Relaxed surfaces of CsBa2Bi2O7 (I4/mmm)

Miller indices refer to the conventional cell with roughly a = 4.3 Å, c = 23.0 Å. A slab's termination, or an adsorbate's site, needn't be the most stable one. Unless it was free, the lattice is the bulk crystal's, which may come from another functional.

A (001) slab (2 Ba, 2 Bi, 1 Cs and 7 O atoms), relaxed in r2SCAN with the first 2 atoms held:
12
Lattice="4.363 0 0 0 4.363 0 0 0 25.2128" pbc="T T F"
Ba 0 0 12.286
O 2.182 2.182 12.497
Cs 0 0 8.052
O 2.182 2.182 8.418
Bi 2.182 2.182 10.403
O 2.182 0 10.609
O 0 2.182 10.609
O 0 0 14.9
Ba 2.182 2.182 15.139
O 2.182 0 16.897
O 0 2.182 16.897
Bi 0 0 16.975
